Relaxed crystal structures

Ca4MnO5 (C2/m), relaxed in r2SCAN+U:
{"group": "C2/m", "cell": {"a": 11.06, "b": 3.345, "c": 8.176, "beta": 119.33}, "sites": [["Mn", "2a", 0, 0, 0], ["Ca", "4i", 0.2019, 0, 0.803], ["Ca", "4i", 0.4015, 0, 0.6059], ["O", "2c", 0, 0, 0.5], ["O", "4i", 0.1976, 0, 0.294], ["O", "4i", 0.404, 0, 0.0947]]}

MnSnO3 (R-3), relaxed in HSE06:
{"group": "R-3", "cell": {"a": 5.354, "c": 14.539}, "sites": [["Mn", "6c", 0, 0, 0.1376], ["Sn", "6c", 0, 0, 0.3483], ["O", "18f", 0.0174, 0.3095, 0.2545]]}
